Relaxed structures from a DFT study of an O vacancy near the interface of amorphous HfO2 on amorphous Al2O3

They can include metastable forms and reference structures, such as a clean host or a free molecule. Learned potentials proposed many of the starting structures, and made any amorphous part.

A reaction's end (Al52HHf40O157, charge +1), relaxed in r2SCAN:
250
Lattice="11 0 0 0 11 0 0 0 23.3476" pbc="T T T"
Al 3.325 7.153 0.022
O 0.765 4.514 0.149
Hf 0.066 6.551 0.235
Hf 1.202 9.494 0.328
Hf 4.701 2.3 0.445
O 2.429 0.165 0.521
O 9.68 3.093 0.519
O 3.764 5.445 0.542
O 7.13 7.269 0.628
Hf 8.177 1.857 0.818
Hf 4.536 9.989 0.959
Hf 8.092 8.944 1.095
O 1.74 7.601 1.204
O 10.067 8.222 1.154
O 4.436 7.802 1.337
O 8.589 10.989 1.478
O 7.505 4.987 1.585
O 0.987 1.931 1.663
Hf 5.399 5.798 1.818
O 6.319 9.807 1.821
O 4.415 1.136 2.003
O 5.083 3.748 1.962
O 10.234 5.66 2.032
Hf 0.088 3.76 2.138
O 0.893 9.859 2.346
O 7.074 1.769 2.647
O 3.449 9.91 2.635
Hf 2.317 0.675 2.722
O 1.685 4.395 3.012
Hf 2.968 7.965 3.067
Hf 10.751 8.258 3.125
O 8.463 9.039 3.171
Hf 8.469 5.273 3.332
O 4.003 6.27 3.394
Hf 7.381 10.885 3.358
O 9.547 3.478 3.519
O 6.635 6.488 3.47
Hf 5.257 2.586 3.666
O 1.274 7.107 3.743
O 3.453 1.74 4.117
O 9.468 6.965 4.172
O 7.074 3.989 4.318
O 1.188 0.838 4.392
O 8.932 0.554 4.502
O 4.464 4.179 4.581
Hf 2.568 5.147 4.587
Hf 7.514 7.959 4.731
O 6.406 9.78 4.804
O 10.792 9.118 4.941
Hf 8.368 2.508 5.028
O 3.255 8.523 4.954
O 6.418 1.589 5.187
Hf 5.749 5.582 5.416
Hf 10.726 0.068 5.458
O 1.833 3.493 5.528
O 7.802 6.043 5.666
O 5.787 7.58 5.844
Hf 2.554 1.562 6.016
Hf 4.653 9.263 6.043
O 10.082 5.059 6.137
O 1.329 6.046 6.127
Hf 10.52 7.162 6.09
O 4.119 0.214 6.181
O 10.29 2.054 6.191
O 8.61 8.583 6.254
O 3.872 5.726 6.514
O 4.189 2.72 6.783
O 1.364 10.966 6.782
O 8.143 3.161 6.894
Hf 0.666 4.072 7.047
Hf 5.589 1.284 7.258
O 6.26 4.971 7.296
O 0.876 8.23 7.324
Hf 8.388 5.099 7.427
O 9.842 10.637 7.425
O 7.654 0.831 7.611
Hf 7.88 9.836 7.573
Hf 2.476 6.973 7.7
O 1.641 2.343 7.836
O 3.692 8.649 7.843
O 5.845 10.105 7.796
O 9.615 6.868 7.87
Hf 4.519 4.269 8.027
Hf 9.395 1.804 8.083
O 2.043 4.994 8.269
Hf 0.6 9.98 8.359
O 10.099 3.819 8.473
O 5.917 2.725 8.737
O 4.073 0.867 8.854
O 4.244 6.017 9.319
O 10.959 0.844 9.385
O 8.273 9.161 9.355
Hf 4.264 9.895 9.39
O 8.231 5.506 9.486
O 3.551 3.395 9.645
Hf 2.166 1.721 9.705
O 1.898 7.089 9.729
O 2.115 10.371 9.704
Hf 9.396 7.29 9.852
O 10.921 8.699 9.9
O 8.76 2.183 9.975
Hf 2.433 5.187 10.289
O 1.213 3.612 10.505
Hf 9.349 4.063 10.515
Hf 5.247 2.337 10.607
O 5.65 10.99 10.825
Hf 4.789 7.099 10.91
O 10.416 5.921 10.983
O 3.583 8.76 11.041
Hf 7.31 9.604 11.122
O 5.33 4.211 11.167
Hf 10.161 0.883 11.309
O 3.562 1.512 11.303
Hf 1.443 8.848 11.304
O 8.446 7.918 11.542
H 5.17 0.007 11.677
O 8.218 0.307 11.745
O 1.185 1.383 11.697
O 10.201 2.836 11.975
O 3.268 6.11 11.952
O 8.159 4.433 12.091
O 6.27 6.535 12.142
O 10.954 10.087 12.078
Al 0.923 3.186 12.198
Al 6.459 4.746 12.293
O 6.364 2.153 12.579
Al 10.755 6.223 12.718
Al 2.671 1.172 12.789
O 1.088 7.439 12.764
O 0.747 4.793 13.039
O 6.903 9.123 13.05
Al 7.59 7.37 13.054
Al 8.029 1.413 13.248
O 2.103 10.412 13.244
O 2.245 2.889 13.398
O 4.257 0.571 13.581
O 9.829 0.807 13.583
O 9.122 6.301 13.568
Al 2.756 6.633 13.609
Al 0.308 10.669 13.84
O 6.616 4.598 14.033
O 3.567 8.205 13.982
Al 5.568 1.611 14.081
Al 8.401 4.568 14.057
O 8.636 2.825 14.246
Al 3.569 10.011 14.288
O 4.38 5.861 14.45
O 6.974 0.552 14.476
Al 1.526 4.109 14.666
Al 6.823 9.796 14.693
O 6.789 7.3 14.775
O 0.849 1.192 14.888
Al 10.209 2.127 14.877
Al 4.924 7.53 15.012
O 1.955 5.868 15.056
Al 5.332 4.598 15.196
O 10.784 9.652 15.193
O 10.812 3.851 15.289
O 5.179 9.505 15.314
O 5.159 2.774 15.399
O 8.198 9.226 15.649
O 8.45 5.21 15.842
O 3.098 10.863 15.781
Al 2.169 1.367 16.049
O 2.369 3.221 16
Al 8.195 7.357 15.954
O 9.966 7.113 16.233
O 9.623 1.234 16.291
Al 10.251 5.207 16.447
Al 9.322 10.438 16.369
Al 0.06 8.48 16.495
O 4.298 7.324 16.666
Al 2.299 6.28 16.802
O 5.838 4.898 16.908
Al 4.342 10.323 17.021
O 1.629 7.944 17.142
Al 5.507 2.377 17.169
O 7.245 2.861 17.349
Al 7.625 4.671 17.345
O 0.744 5.519 17.343
O 5.348 0.703 17.431
O 7.337 7.186 17.515
Al 8.518 1.675 17.565
O 10.37 9.725 17.629
O 8.028 10.996 17.63
O 2.504 1.565 17.752
Al 2.544 3.405 17.786
Al 5.586 7.619 17.824
O 3.2 5.184 17.9
O 9.621 4.395 17.962
O 5.498 9.329 18.038
O 2.949 10.087 18.201
O 4.415 3.167 18.426
Al 4.904 4.979 18.479
Al 2.112 8.671 18.688
Al 6.827 10.3 18.684
O 1.184 3.552 18.956
Al 0.176 5.047 19.022
O 9.131 2.076 19.139
O 7.626 5.143 19.079
O 5.307 6.587 19.193
Al 10.695 10.394 19.242
Al 2.691 0.521 19.257
Al 7.998 7.008 19.287
O 0.86 0.651 19.549
O 9.713 6.931 19.525
O 7.617 8.9 19.512
Al 8.834 3.864 19.6
O 0.683 9.007 19.684
O 3.063 7.933 19.947
O 1.116 6.271 19.963
O 6.706 0.454 20.112
Al 1.005 2.316 20.203
O 2.757 1.998 20.305
O 5.368 4.444 20.288
Al 3.985 3.216 20.4
O 9.456 10.802 20.401
Al 8.272 1.299 20.541
Al 0.007 7.577 20.461
O 3.791 10.654 20.545
O 10.286 4.248 20.554
Al 2.691 6.322 20.779
O 7.859 3.071 20.887
Al 5.727 6.107 20.996
O 7.264 7.005 21.019
O 2.99 4.545 21.123
Al 3.986 8.901 21.147
Al 7.248 8.751 21.222
Al 5.291 0.328 21.268
O 5.077 2.26 21.439
O 5.661 9.389 21.583
Al 6.395 3.508 21.66
O 4.325 6.977 21.727
O 0.481 2.419 21.911
Al 9.55 10.649 22.146
O 0.097 8.106 22.177
O 8.488 1.034 22.323
Al 10.383 3.876 22.35
O 6.387 5.12 22.438
O 1.95 6.357 22.437
O 8.403 9.324 22.446
O 9.457 5.554 22.726
O 3.123 8.963 22.793
Al 2.517 4.566 22.9
O 0.09 10.963 22.896
O 5.197 0.412 23.048
O 2.832 2.804 23.232
Al 1.355 1.553 23.27
O 6.634 2.745 23.316
Al 7.793 5.752 23.324

A reaction's end (Al52HHf40O157, charge +1), relaxed in HSE06:
250
Lattice="11 0 0 0 11 0 0 0 23.3476" pbc="T T T"
Al 3.314 7.167 0.015
O 0.759 4.521 0.15
Hf 0.05 6.556 0.237
Hf 1.197 9.511 0.337
Hf 4.698 2.292 0.429
O 2.414 0.179 0.532
O 9.678 3.072 0.508
O 3.762 5.46 0.528
O 7.137 7.268 0.601
Hf 8.174 1.839 0.796
Hf 4.523 9.993 0.968
Hf 8.075 8.943 1.078
O 1.745 7.616 1.164
O 10.059 8.229 1.153
O 4.423 7.826 1.331
O 8.591 10.983 1.48
O 7.463 4.988 1.574
O 1 1.945 1.683
O 6.322 9.822 1.803
Hf 5.349 5.813 1.851
O 4.402 1.149 2.002
O 5.06 3.752 1.956
O 10.182 5.639 2.009
Hf 0.079 3.776 2.144
O 0.877 9.867 2.35
O 7.067 1.759 2.623
O 3.428 9.931 2.634
Hf 2.351 0.721 2.749
O 1.634 4.412 3.065
Hf 2.895 7.994 3.054
Hf 10.662 8.347 3.146
O 8.448 9.027 3.165
Hf 8.435 5.262 3.301
O 3.899 6.274 3.32
Hf 7.402 10.886 3.357
O 9.543 3.485 3.525
O 6.604 6.456 3.5
Hf 5.291 2.63 3.655
O 1.178 7.2 3.707
O 3.489 1.814 4.144
O 9.419 6.956 4.187
O 7.095 3.971 4.337
O 8.966 0.565 4.493
O 1.265 0.851 4.452
O 4.515 4.224 4.615
Hf 2.612 5.153 4.604
Hf 7.471 7.92 4.733
O 6.379 9.752 4.746
O 3.237 8.536 4.939
Hf 8.392 2.516 5.043
O 10.765 9.156 4.984
O 6.451 1.576 5.164
Hf 10.768 0.104 5.485
O 1.907 3.513 5.582
Hf 5.721 5.545 5.644
O 7.743 6.049 5.776
O 5.769 7.58 5.871
Hf 4.655 9.273 6.003
O 4.179 0.257 6.107
Hf 2.622 1.624 6.088
O 10.055 5.086 6.14
O 1.326 6.049 6.052
Hf 10.524 7.181 6.083
O 10.287 2.075 6.192
O 8.584 8.597 6.228
O 3.811 5.879 6.452
O 1.405 0.022 6.838
O 8.11 3.167 6.915
O 4.353 2.813 7.023
Hf 0.634 4.128 7.013
Hf 5.659 1.248 7.161
O 0.92 8.206 7.326
O 9.891 10.615 7.438
O 7.724 0.811 7.51
O 6.268 4.992 7.532
Hf 8.425 5.108 7.486
Hf 2.553 6.945 7.637
Hf 7.914 9.826 7.571
O 5.867 10.104 7.72
O 1.603 2.432 7.835
O 3.712 8.676 7.842
O 9.6 6.922 7.867
Hf 9.419 1.801 8.079
O 10.065 3.804 8.427
O 1.501 5.343 8.408
Hf 0.64 9.936 8.364
Hf 4.894 4.011 8.649
O 3.844 0.797 8.68
O 5.998 2.316 8.945
O 4.129 5.906 9.313
O 0.019 0.824 9.378
O 8.281 9.165 9.367
Hf 4.246 9.963 9.363
O 8.375 5.483 9.543
Hf 2.195 1.685 9.619
O 3.173 3.53 9.693
O 2.125 10.323 9.751
Hf 9.427 7.319 9.865
O 10.977 8.694 9.935
O 8.892 2.16 10.012
O 2.233 7.307 9.979
H 5.77 8.412 9.969
Hf 2.148 5.225 10.289
O 5.845 10.836 10.449
Hf 9.58 4.051 10.523
O 0.782 3.767 10.556
O 5.611 3.94 10.798
Hf 5.609 1.847 10.883
Hf 4.455 7.096 10.902
O 10.535 6.035 11.005
Hf 7.334 9.665 11.142
O 3.722 1.486 11.244
O 3.726 8.948 11.171
Hf 10.231 0.881 11.305
Hf 1.525 8.908 11.357
O 8.378 7.882 11.507
O 1.29 1.458 11.598
O 8.268 0.282 11.775
O 8.238 4.423 12.033
Al 6.514 4.751 12.032
O 3.222 5.941 12.018
O 6.142 6.51 11.956
O 10.176 2.727 12.132
O 10.985 10.125 12.105
Al 0.881 3.189 12.243
Al 2.751 1.215 12.737
O 6.478 2.048 12.699
Al 10.755 6.27 12.766
O 1.123 7.45 12.819
Al 7.482 7.313 12.974
O 6.831 9.089 13.004
O 0.681 4.79 13.094
O 2.139 10.448 13.19
Al 8.125 1.343 13.356
O 2.249 2.909 13.365
O 9.073 6.316 13.541
Al 2.735 6.606 13.648
O 4.247 0.646 13.657
O 9.829 0.745 13.669
O 6.574 4.619 13.823
Al 0.339 10.67 13.878
Al 8.362 4.545 13.963
O 3.542 8.197 13.97
Al 5.628 1.538 14.209
O 8.627 2.816 14.3
Al 3.576 10.017 14.262
O 7.026 0.462 14.527
O 4.368 5.88 14.472
Al 1.528 4.083 14.689
O 6.754 7.299 14.725
Al 6.828 9.7 14.68
O 0.867 1.195 14.881
Al 10.223 2.117 14.914
Al 4.889 7.541 15.019
Al 5.389 4.628 15.115
O 1.947 5.834 15.084
O 10.816 9.63 15.206
O 10.832 3.811 15.328
O 5.167 9.494 15.279
O 5.231 2.827 15.361
O 8.223 9.165 15.618
O 8.412 5.202 15.784
O 3.046 10.79 15.772
Al 8.203 7.289 15.89
Al 2.189 1.334 16.043
O 2.4 3.186 15.992
O 9.976 7.071 16.193
O 9.634 1.204 16.311
Al 10.233 5.176 16.43
Al 9.318 10.406 16.352
Al 0.049 8.448 16.501
O 4.325 7.357 16.681
Al 2.247 6.247 16.824
O 5.846 4.885 16.868
Al 4.338 10.314 16.996
Al 5.5 2.424 17.136
O 5.278 0.752 17.243
O 1.617 7.917 17.151
O 7.244 2.849 17.349
Al 7.632 4.656 17.326
O 0.705 5.497 17.356
O 7.36 7.165 17.483
Al 8.502 1.649 17.556
O 10.351 9.696 17.627
O 8.012 10.969 17.604
O 2.474 1.543 17.748
Al 2.536 3.381 17.786
Al 5.623 7.638 17.815
O 9.57 4.369 17.922
O 3.185 5.177 17.892
O 5.539 9.361 18.016
O 2.964 10.071 18.203
O 4.403 3.173 18.4
Al 4.897 4.991 18.441
Al 2.116 8.659 18.684
Al 6.896 10.238 18.709
O 1.164 3.545 18.949
Al 0.148 5.047 19.036
O 9.122 2.048 19.124
O 7.613 5.121 19.064
O 5.322 6.59 19.169
Al 10.697 10.379 19.231
Al 2.685 0.509 19.252
Al 8.012 6.958 19.27
O 9.735 6.858 19.504
O 7.66 8.847 19.509
O 0.86 0.632 19.563
Al 8.814 3.833 19.577
O 0.673 8.984 19.666
O 3.057 7.927 19.948
O 1.123 6.253 19.962
O 6.707 0.428 20.085
Al 1.006 2.309 20.199
O 2.759 2.001 20.276
O 5.353 4.444 20.258
Al 3.98 3.223 20.385
O 9.449 10.783 20.382
Al 8.266 1.281 20.526
O 10.262 4.22 20.54
Al 0.007 7.552 20.451
O 3.784 10.651 20.537
Al 2.693 6.318 20.781
O 7.837 3.04 20.856
Al 5.723 6.095 20.975
O 7.269 6.978 21.001
O 2.991 4.543 21.124
Al 3.984 8.897 21.14
Al 5.288 0.312 21.249
Al 7.252 8.715 21.217
O 5.071 2.254 21.419
O 5.669 9.381 21.533
Al 6.388 3.496 21.637
O 4.327 6.977 21.713
O 0.493 2.424 21.912
Al 9.547 10.633 22.126
O 0.066 8.083 22.161
O 8.482 1.015 22.304
Al 10.38 3.874 22.35
O 6.392 5.103 22.401
O 1.945 6.358 22.429
O 8.392 9.318 22.433
O 9.446 5.537 22.722
O 3.128 8.978 22.783
Al 2.513 4.578 22.896
O 0.076 10.953 22.887
O 5.173 0.401 23.029
O 2.834 2.817 23.233
Al 1.358 1.575 23.288
O 6.626 2.731 23.298
Al 7.775 5.738 23.313

A reaction's end (Al52HHf40O157, charge +1), relaxed in HSE06:
250
Lattice="11 0 0 0 11 0 0 0 23.3476" pbc="T T T"
Al 3.318 7.162 0.004
O 0.763 4.518 0.147
Hf 0.054 6.553 0.228
Hf 1.199 9.507 0.334
Hf 4.699 2.291 0.43
O 2.417 0.176 0.531
O 9.68 3.072 0.509
O 3.766 5.455 0.519
O 7.147 7.261 0.601
Hf 8.175 1.841 0.792
Hf 4.532 9.989 0.96
O 1.752 7.609 1.149
O 10.075 8.23 1.142
Hf 8.086 8.936 1.071
O 4.43 7.822 1.317
O 8.601 10.982 1.471
O 7.471 4.976 1.569
O 1.002 1.938 1.684
Hf 5.353 5.806 1.842
O 6.334 9.819 1.784
O 4.408 1.149 2.003
O 5.066 3.75 1.955
O 10.19 5.639 2.006
Hf 0.086 3.772 2.141
O 0.895 9.846 2.35
O 7.073 1.758 2.615
O 3.445 9.929 2.628
Hf 2.36 0.716 2.75
Hf 2.899 7.986 3.026
O 1.644 4.396 3.062
Hf 10.676 8.319 3.138
O 8.462 9.016 3.151
Hf 8.438 5.25 3.298
O 3.905 6.268 3.303
Hf 7.422 10.886 3.338
O 9.553 3.48 3.524
O 6.611 6.445 3.493
Hf 5.298 2.629 3.657
O 1.193 7.169 3.684
O 3.489 1.824 4.138
O 9.423 6.944 4.183
O 7.107 3.962 4.339
O 8.983 0.556 4.48
O 1.279 0.834 4.458
O 4.521 4.226 4.609
Hf 2.612 5.161 4.596
Hf 7.476 7.917 4.716
O 6.381 9.747 4.7
O 3.226 8.528 4.909
Hf 8.408 2.504 5.043
O 10.776 9.137 4.971
O 6.467 1.566 5.157
Hf 10.777 0.084 5.484
O 1.916 3.524 5.595
Hf 5.724 5.549 5.636
O 7.752 6.05 5.776
O 5.774 7.586 5.848
Hf 4.658 9.284 5.934
O 1.32 6.059 6.045
O 4.184 0.262 6.083
Hf 2.628 1.629 6.089
Hf 10.501 7.178 6.087
O 10.293 2.05 6.188
O 10.066 5.077 6.153
O 8.585 8.601 6.211
O 3.81 5.899 6.424
O 1.414 0.02 6.85
O 8.128 3.151 6.918
O 4.371 2.798 7.013
Hf 0.66 4.147 7.039
Hf 5.674 1.23 7.15
O 0.896 8.21 7.316
O 9.903 10.593 7.432
O 7.742 0.788 7.505
O 6.277 4.969 7.511
Hf 8.428 5.095 7.482
Hf 2.548 6.982 7.59
Hf 7.918 9.805 7.579
O 3.69 8.708 7.733
O 5.867 10.099 7.685
O 1.613 2.433 7.847
O 9.578 6.922 7.868
Hf 9.44 1.785 8.074
O 10.09 3.796 8.431
O 1.528 5.387 8.417
Hf 0.653 9.935 8.37
Hf 4.938 3.963 8.646
O 3.868 0.786 8.675
O 6.031 2.276 8.941
O 4.23 5.848 9.324
Hf 4.268 9.894 9.286
O 0.023 0.793 9.388
O 8.323 9.178 9.38
O 8.378 5.464 9.543
Hf 2.23 1.66 9.619
O 3.202 3.52 9.68
O 2.157 10.282 9.769
Hf 9.402 7.304 9.87
O 2.405 7.386 9.916
O 10.995 8.65 9.937
O 8.916 2.164 10.007
Hf 2.248 5.248 10.273
O 5.788 10.826 10.45
Hf 9.614 4.059 10.524
O 0.832 3.834 10.574
O 5.647 3.907 10.788
Hf 4.633 7.058 10.821
Hf 5.621 1.812 10.889
O 10.51 6.045 11.021
Hf 7.268 9.591 11.097
Hf 10.177 0.892 11.309
O 3.724 1.496 11.263
O 3.692 8.975 11.338
Hf 1.441 8.912 11.382
O 8.378 7.87 11.521
O 1.29 1.457 11.588
O 8.198 0.31 11.763
O 8.266 4.398 12.048
Al 6.542 4.678 12.049
O 3.235 6.014 11.993
O 6.19 6.441 11.957
H 4.241 9.462 11.959
O 10.202 2.737 12.119
O 10.952 10.119 12.107
Al 0.905 3.2 12.232
Al 2.734 1.218 12.74
O 6.436 2.072 12.724
Al 10.744 6.26 12.777
O 1.102 7.453 12.817
Al 7.484 7.3 12.984
O 6.799 9.073 13.008
O 0.678 4.79 13.113
O 2.109 10.45 13.22
Al 8.088 1.327 13.347
O 2.251 2.906 13.378
O 9.813 0.748 13.649
O 9.067 6.31 13.559
Al 2.751 6.611 13.633
O 4.236 0.601 13.651
O 6.581 4.602 13.841
Al 0.313 10.68 13.884
Al 8.37 4.536 13.977
O 3.529 8.217 14.001
Al 5.598 1.528 14.22
O 8.612 2.801 14.294
Al 3.53 10.025 14.336
O 7 0.456 14.532
O 4.374 5.888 14.465
Al 1.51 4.095 14.692
O 6.742 7.296 14.736
Al 6.809 9.693 14.682
O 0.843 1.2 14.89
Al 10.202 2.119 14.907
Al 4.883 7.543 15.036
Al 5.382 4.624 15.115
O 1.954 5.845 15.078
O 10.799 9.631 15.206
O 10.809 3.815 15.328
O 5.151 9.5 15.315
O 5.199 2.82 15.369
O 8.208 9.165 15.62
O 8.405 5.2 15.795
O 3.031 10.823 15.813
Al 8.193 7.29 15.896
O 2.372 3.199 16.003
Al 2.154 1.357 16.063
O 9.966 7.074 16.202
O 9.614 1.2 16.302
Al 10.224 5.179 16.436
Al 9.301 10.404 16.355
Al 0.038 8.451 16.503
O 4.315 7.35 16.693
Al 2.246 6.254 16.82
O 5.835 4.878 16.87
Al 4.335 10.326 17.026
Al 5.489 2.43 17.145
O 1.612 7.925 17.148
O 5.278 0.759 17.275
O 7.235 2.849 17.347
Al 7.623 4.654 17.329
O 0.702 5.501 17.35
O 7.349 7.166 17.488
Al 8.489 1.647 17.554
O 10.342 9.7 17.627
O 8.002 10.966 17.606
O 2.462 1.558 17.763
Al 2.524 3.396 17.795
Al 5.614 7.64 17.825
O 9.57 4.37 17.928
O 3.178 5.184 17.897
O 5.527 9.361 18.04
O 2.954 10.077 18.215
O 4.392 3.178 18.408
Al 4.889 4.993 18.445
Al 2.109 8.66 18.685
Al 6.892 10.237 18.717
O 1.156 3.554 18.956
Al 0.138 5.055 19.035
O 9.116 2.047 19.119
O 7.609 5.12 19.065
O 5.316 6.588 19.175
Al 10.692 10.383 19.231
Al 2.677 0.515 19.263
Al 8.011 6.957 19.271
O 9.736 6.848 19.498
O 7.664 8.847 19.51
O 0.852 0.637 19.568
Al 8.813 3.832 19.578
O 0.665 8.986 19.663
O 3.054 7.929 19.945
O 1.122 6.258 19.955
O 6.706 0.428 20.089
Al 0.999 2.316 20.203
O 2.751 2.003 20.288
O 5.354 4.442 20.261
Al 3.978 3.221 20.385
Al 0.005 7.551 20.447
O 9.445 10.785 20.381
Al 8.264 1.282 20.525
O 10.26 4.216 20.542
O 3.783 10.655 20.54
Al 2.693 6.318 20.774
O 7.836 3.04 20.855
Al 5.723 6.093 20.976
O 7.269 6.977 20.999
O 2.99 4.543 21.117
Al 3.983 8.899 21.136
Al 5.287 0.316 21.249
Al 7.252 8.714 21.216
O 5.07 2.253 21.415
O 5.668 9.38 21.532
Al 6.386 3.496 21.635
O 4.326 6.976 21.708
O 0.49 2.421 21.916
Al 9.548 10.634 22.125
O 0.067 8.078 22.154
O 8.485 1.017 22.302
Al 10.38 3.871 22.351
O 6.393 5.102 22.402
O 1.946 6.353 22.421
O 8.396 9.316 22.427
O 9.45 5.534 22.718
O 3.128 8.977 22.777
Al 2.514 4.574 22.889
O 0.079 10.95 22.883
O 5.176 0.403 23.027
O 2.835 2.814 23.23
Al 1.36 1.571 23.288
O 6.626 2.73 23.293
Al 7.781 5.731 23.312
